Relaxed structures: R-3m Tl2O(0001) on Fm-3m SrO(100)

6 cells of Tl2O(0001) on 5 of SrO(100), with [1-210] along [011]; the film is strained by +3.6% and −0.3% in the plane and −1.2% along its normal. The learned potential PET-MAD placed the film on the substrate, for up to three pairs of terminations. DFT then relaxed up to 6 Å on each side of the interface, with the rest of the substrate held and the rest of the film rigid, and the same atoms of each slab alone.

The interface (59 O, 35 Sr and 48 Tl atoms), relaxed in r2SCAN+rVV10:
142
Lattice="3.6408 0 0 0 18.2039 0 0 0 53.76" pbc="T T F"
Sr 3.64 0 6.536
Sr 3.64 3.641 6.536
Sr 3.64 7.282 6.536
Sr 3.64 10.922 6.536
Sr 3.64 14.563 6.536
O 1.819 1.816 6.607
O 1.819 5.457 6.607
O 1.819 9.098 6.607
O 1.819 12.738 6.607
O 1.819 16.379 6.607
O 3.639 0.001 9.088
Sr 1.821 1.822 9.086
O 3.639 3.642 9.088
Sr 1.821 5.463 9.086
O 3.639 7.283 9.088
Sr 1.821 9.104 9.086
O 3.639 10.924 9.088
Sr 1.821 12.744 9.086
O 3.639 14.565 9.088
Sr 1.821 16.385 9.086
Sr 0 0 11.668
O 1.82 1.82 11.668
Sr 0 3.641 11.668
O 1.82 5.461 11.668
Sr 0 7.282 11.668
O 1.82 9.102 11.668
Sr 0 10.922 11.668
O 1.82 12.743 11.668
Sr 0 14.563 11.668
O 1.82 16.384 11.668
O 0 0 14.242
Sr 1.82 1.82 14.242
O 0 3.641 14.242
Sr 1.82 5.461 14.242
O 0 7.282 14.242
Sr 1.82 9.102 14.242
O 0 10.922 14.242
Sr 1.82 12.743 14.242
O 0 14.563 14.242
Sr 1.82 16.384 14.242
Sr 0 0 16.817
O 1.82 1.82 16.817
Sr 0 3.641 16.817
O 1.82 5.461 16.817
Sr 0 7.282 16.817
O 1.82 9.102 16.817
Sr 0 10.922 16.817
O 1.82 12.743 16.817
Sr 0 14.563 16.817
O 1.82 16.384 16.817
Sr 1.822 1.819 19.388
O 0.002 3.64 19.401
Sr 1.821 5.462 19.389
O 0 7.284 19.406
Sr 1.821 9.103 19.393
O 0.002 10.924 19.413
Sr 1.823 12.743 19.395
O 0.001 14.562 19.413
Sr 1.82 16.383 19.392
O 0 18.202 19.406
Sr 3.633 0.001 21.94
O 1.827 1.82 21.864
Sr 0.014 3.64 21.935
O 1.826 5.461 21.865
Sr 3.632 7.28 21.942
O 1.812 9.102 21.874
O 1.837 12.743 21.88
O 1.81 16.384 21.872
Sr 0.007 10.922 21.95
Sr 0.003 14.565 21.95
Tl 0.964 0.694 25.326
Tl 2.734 3.712 25.347
Tl 0.967 6.736 25.343
Tl 2.746 9.779 25.324
Tl 0.945 12.831 25.305
Tl 2.752 15.872 25.311
O 0.996 2.696 26.797
O 2.693 5.719 26.804
O 1.033 8.764 26.809
O 2.66 11.816 26.811
O 1.026 14.863 26.814
O 2.697 17.882 26.801
Tl 2.772 1.668 28.305
Tl 0.927 4.713 28.313
Tl 2.782 7.766 28.304
Tl 0.922 10.806 28.292
Tl 2.774 13.829 28.288
Tl 0.934 16.848 28.297
Tl 0.941 2.685 31.579
Tl 2.761 5.719 31.579
Tl 0.941 8.753 31.579
Tl 2.761 11.787 31.579
Tl 0.941 14.821 31.579
Tl 2.761 17.855 31.579
O 2.76 1.671 33.074
O 0.94 4.705 33.074
O 2.76 7.739 33.074
O 0.94 10.773 33.074
O 2.76 13.807 33.074
O 0.94 16.841 33.074
Tl 0.94 0.657 34.561
Tl 2.76 3.691 34.561
Tl 0.94 6.725 34.561
Tl 2.76 9.759 34.561
Tl 0.94 12.793 34.561
Tl 2.76 15.827 34.561
Tl 0.94 2.689 37.878
Tl 2.76 5.723 37.878
Tl 0.94 8.757 37.878
Tl 2.76 11.791 37.878
Tl 0.94 14.825 37.878
Tl 2.76 17.859 37.878
O 2.76 1.679 39.367
O 0.939 4.713 39.367
O 2.76 7.747 39.367
O 0.939 10.781 39.367
O 2.76 13.815 39.367
O 0.939 16.849 39.367
Tl 0.939 0.661 40.859
Tl 2.759 3.696 40.859
Tl 0.939 6.73 40.859
Tl 2.759 9.764 40.859
Tl 0.939 12.797 40.859
Tl 2.759 15.832 40.859
Tl 2.754 1.676 44.174
Tl 0.933 4.71 44.174
Tl 2.754 7.744 44.174
Tl 0.933 10.778 44.174
Tl 2.754 13.812 44.174
Tl 0.933 16.846 44.174
O 0.925 0.659 45.667
O 2.745 3.693 45.667
O 0.925 6.727 45.667
O 2.745 9.761 45.667
O 0.925 12.795 45.667
O 2.745 15.829 45.667
Tl 0.93 2.674 47.158
Tl 2.751 5.708 47.158
Tl 0.93 8.742 47.158
Tl 2.751 11.776 47.158
Tl 0.93 14.81 47.158
Tl 2.751 17.844 47.158

The strained slab of R-3m Tl2O(0001) alone (24 O and 48 Tl atoms), relaxed in r2SCAN+rVV10:
72
Lattice="3.6408 0 0 0 18.2039 0 0 0 35.84" pbc="T T F"
Tl 0.937 0.675 6.989
Tl 2.757 3.709 6.989
Tl 0.937 6.743 6.989
Tl 2.757 9.777 6.989
Tl 0.937 12.811 6.989
Tl 2.757 15.845 6.989
O 0.936 2.699 8.478
O 2.757 5.733 8.478
O 0.936 8.767 8.478
O 2.757 11.801 8.478
O 0.936 14.835 8.478
O 2.757 17.869 8.478
Tl 2.756 1.682 9.97
Tl 0.936 4.716 9.97
Tl 2.756 7.75 9.97
Tl 0.936 10.784 9.97
Tl 2.756 13.818 9.97
Tl 0.936 16.852 9.97
Tl 0.938 2.694 13.272
Tl 2.758 5.728 13.272
Tl 0.938 8.762 13.272
Tl 2.758 11.796 13.272
Tl 0.938 14.83 13.272
Tl 2.758 17.864 13.272
O 2.758 1.68 14.766
O 0.937 4.714 14.766
O 2.758 7.748 14.766
O 0.937 10.782 14.766
O 2.758 13.816 14.766
O 0.937 16.85 14.766
Tl 0.937 0.666 16.254
Tl 2.757 3.7 16.254
Tl 0.937 6.734 16.254
Tl 2.757 9.768 16.254
Tl 0.937 12.802 16.254
Tl 2.757 15.836 16.254
Tl 0.937 2.698 19.57
Tl 2.757 5.732 19.57
Tl 0.937 8.766 19.57
Tl 2.757 11.8 19.57
Tl 0.937 14.834 19.57
Tl 2.757 17.868 19.57
O 2.757 1.688 21.059
O 0.936 4.722 21.059
O 2.757 7.756 21.059
O 0.936 10.79 21.059
O 2.757 13.824 21.059
O 0.936 16.858 21.059
Tl 0.936 0.67 22.552
Tl 2.756 3.704 22.552
Tl 0.936 6.738 22.552
Tl 2.756 9.772 22.552
Tl 0.936 12.806 22.552
Tl 2.756 15.84 22.552
Tl 2.751 1.685 25.867
Tl 0.931 4.719 25.867
Tl 2.751 7.753 25.867
Tl 0.931 10.787 25.867
Tl 2.751 13.821 25.867
Tl 0.931 16.855 25.867
O 0.922 0.668 27.359
O 2.743 3.702 27.359
O 0.922 6.736 27.359
O 2.743 9.77 27.359
O 0.922 12.804 27.359
O 2.743 15.838 27.359
Tl 0.927 2.683 28.851
Tl 2.748 5.717 28.851
Tl 0.927 8.751 28.851
Tl 2.748 11.785 28.851
Tl 0.927 14.819 28.851
Tl 2.748 17.853 28.851

The interface (59 O, 35 Sr and 48 Tl atoms), relaxed in r2SCAN+rVV10:
142
Lattice="3.6408 0 0 0 18.2039 0 0 0 56" pbc="T T F"
Sr 3.64 0 7.595
Sr 3.64 3.641 7.595
Sr 3.64 7.282 7.595
Sr 3.64 10.922 7.595
Sr 3.64 14.563 7.595
O 1.819 1.816 7.665
O 1.819 5.457 7.665
O 1.819 9.098 7.665
O 1.819 12.738 7.665
O 1.819 16.379 7.665
O 3.639 0.001 10.146
Sr 1.821 1.822 10.145
O 3.639 3.642 10.146
Sr 1.821 5.463 10.145
O 3.639 7.283 10.146
Sr 1.821 9.104 10.145
O 3.639 10.924 10.146
Sr 1.821 12.744 10.145
O 3.639 14.565 10.146
Sr 1.821 16.385 10.145
Sr 0 0 12.726
O 1.82 1.82 12.726
Sr 0 3.641 12.726
O 1.82 5.461 12.726
Sr 0 7.282 12.726
O 1.82 9.102 12.726
Sr 0 10.922 12.726
O 1.82 12.743 12.726
Sr 0 14.563 12.726
O 1.82 16.384 12.726
O 0 0 15.3
Sr 1.82 1.82 15.3
O 0 3.641 15.3
Sr 1.82 5.461 15.3
O 0 7.282 15.3
Sr 1.82 9.102 15.3
O 0 10.922 15.3
Sr 1.82 12.743 15.3
O 0 14.563 15.3
Sr 1.82 16.384 15.3
Sr 0 0 17.875
O 1.82 1.82 17.875
Sr 0 3.641 17.875
O 1.82 5.461 17.875
Sr 0 7.282 17.875
O 1.82 9.102 17.875
Sr 0 10.922 17.875
O 1.82 12.743 17.875
Sr 0 14.563 17.875
O 1.82 16.384 17.875
Sr 1.822 1.82 20.446
Sr 1.822 5.461 20.448
O 0.004 -0.002 20.462
O 0.001 3.641 20.462
O 0.003 7.284 20.465
Sr 1.824 9.104 20.452
O 0.002 10.923 20.474
Sr 1.822 12.744 20.455
O 0.003 14.562 20.473
Sr 1.824 16.381 20.451
O 1.822 1.82 22.921
O 1.819 5.461 22.927
O 1.837 9.102 22.936
O 1.811 12.743 22.938
O 1.836 16.384 22.931
Sr 0.014 0.001 22.994
Sr 3.632 3.64 22.998
Sr 0.014 7.28 22.998
Sr 3.64 10.924 23.012
Sr 0.001 14.564 23.015
Tl 2.814 0.592 26.395
Tl 1.046 3.608 26.397
Tl 2.815 6.638 26.403
Tl 1.029 9.688 26.372
Tl 2.834 12.734 26.368
Tl 1.026 15.774 26.362
O 2.781 2.588 27.857
O 1.09 5.618 27.861
O 2.744 8.662 27.862
O 1.117 11.722 27.878
O 2.759 14.759 27.857
O 1.078 17.781 27.864
Tl 2.86 10.706 29.346
Tl 1.009 13.733 29.34
Tl 2.849 16.743 29.349
Tl 1.007 1.572 29.364
Tl 2.856 4.617 29.364
Tl 0.998 7.672 29.355
Tl 2.841 0.704 32.661
Tl 1.02 3.738 32.661
Tl 2.841 6.772 32.661
Tl 1.02 9.806 32.661
Tl 2.841 12.84 32.661
Tl 1.02 15.874 32.661
O 2.84 2.728 34.15
O 1.02 5.761 34.15
O 2.84 8.796 34.15
O 1.02 11.829 34.15
O 2.84 14.864 34.15
O 1.02 17.898 34.15
Tl 1.019 1.71 35.642
Tl 2.84 4.744 35.642
Tl 1.019 7.778 35.642
Tl 2.84 10.812 35.642
Tl 1.019 13.846 35.642
Tl 2.84 16.88 35.642
Tl 2.841 2.723 38.944
Tl 1.021 5.757 38.944
Tl 2.841 8.79 38.944
Tl 1.021 11.825 38.944
Tl 2.841 14.858 38.944
Tl 1.021 17.892 38.944
O 1.021 1.708 40.438
O 2.841 4.742 40.438
O 1.021 7.776 40.438
O 2.841 10.81 40.438
O 1.021 13.844 40.438
O 2.841 16.878 40.438
Tl 2.841 0.694 41.925
Tl 1.02 3.728 41.925
Tl 2.841 6.762 41.925
Tl 1.02 9.796 41.925
Tl 2.841 12.83 41.925
Tl 1.02 15.864 41.925
Tl 2.837 2.806 45.319
Tl 1.017 5.84 45.319
Tl 2.837 8.874 45.319
Tl 1.017 11.908 45.319
Tl 2.837 14.942 45.319
Tl 1.017 17.976 45.319
O 1.008 1.791 46.816
O 2.829 4.825 46.816
O 1.008 7.859 46.816
O 2.829 10.893 46.816
O 1.008 13.927 46.816
O 2.829 16.961 46.816
Tl 2.834 0.769 48.303
Tl 1.014 3.803 48.303
Tl 2.834 6.837 48.303
Tl 1.014 9.871 48.303
Tl 2.834 12.905 48.303
Tl 1.014 15.939 48.303

The strained slab of R-3m Tl2O(0001) alone (24 O and 48 Tl atoms), relaxed in r2SCAN+rVV10:
72
Lattice="3.6408 0 0 0 18.2039 0 0 0 35.84" pbc="T T F"
Tl 2.86 0.588 6.946
Tl 1.04 3.622 6.946
Tl 2.86 6.656 6.946
Tl 1.04 9.69 6.946
Tl 2.86 12.724 6.946
Tl 1.04 15.758 6.946
O 2.858 2.604 8.439
O 1.038 5.638 8.439
O 2.858 8.672 8.439
O 1.038 11.706 8.439
O 2.858 14.74 8.439
O 1.038 17.774 8.439
Tl 1.04 1.592 9.922
Tl 2.86 4.626 9.922
Tl 1.04 7.66 9.922
Tl 2.86 10.694 9.922
Tl 1.04 13.728 9.922
Tl 2.86 16.762 9.922
Tl 2.858 0.664 13.267
Tl 1.038 3.698 13.267
Tl 2.858 6.732 13.267
Tl 1.038 9.766 13.267
Tl 2.858 12.8 13.267
Tl 1.038 15.834 13.267
O 2.858 2.688 14.756
O 1.037 5.722 14.756
O 2.858 8.756 14.756
O 1.037 11.79 14.756
O 2.858 14.824 14.756
O 1.037 17.858 14.756
Tl 1.037 1.67 16.249
Tl 2.857 4.704 16.249
Tl 1.037 7.738 16.249
Tl 2.857 10.772 16.249
Tl 1.037 13.806 16.249
Tl 2.857 16.84 16.249
Tl 2.859 2.683 19.551
Tl 1.039 5.717 19.551
Tl 2.859 8.751 19.551
Tl 1.039 11.785 19.551
Tl 2.859 14.819 19.551
Tl 1.039 17.853 19.551
O 1.038 1.669 21.045
O 2.859 4.702 21.045
O 1.038 7.737 21.045
O 2.859 10.771 21.045
O 1.038 13.805 21.045
O 2.859 16.838 21.045
Tl 2.858 0.655 22.532
Tl 1.038 3.689 22.532
Tl 2.858 6.723 22.532
Tl 1.038 9.757 22.532
Tl 2.858 12.791 22.532
Tl 1.038 15.825 22.532
Tl 2.855 2.766 25.926
Tl 1.035 5.8 25.926
Tl 2.855 8.834 25.926
Tl 1.035 11.868 25.926
Tl 2.855 14.902 25.926
Tl 1.035 17.936 25.926
O 1.026 1.751 27.423
O 2.846 4.785 27.423
O 1.026 7.819 27.423
O 2.846 10.853 27.423
O 1.026 13.887 27.423
O 2.846 16.921 27.423
Tl 2.852 0.729 28.91
Tl 1.032 3.763 28.91
Tl 2.852 6.797 28.91
Tl 1.032 9.831 28.91
Tl 2.852 12.865 28.91
Tl 1.032 15.899 28.91
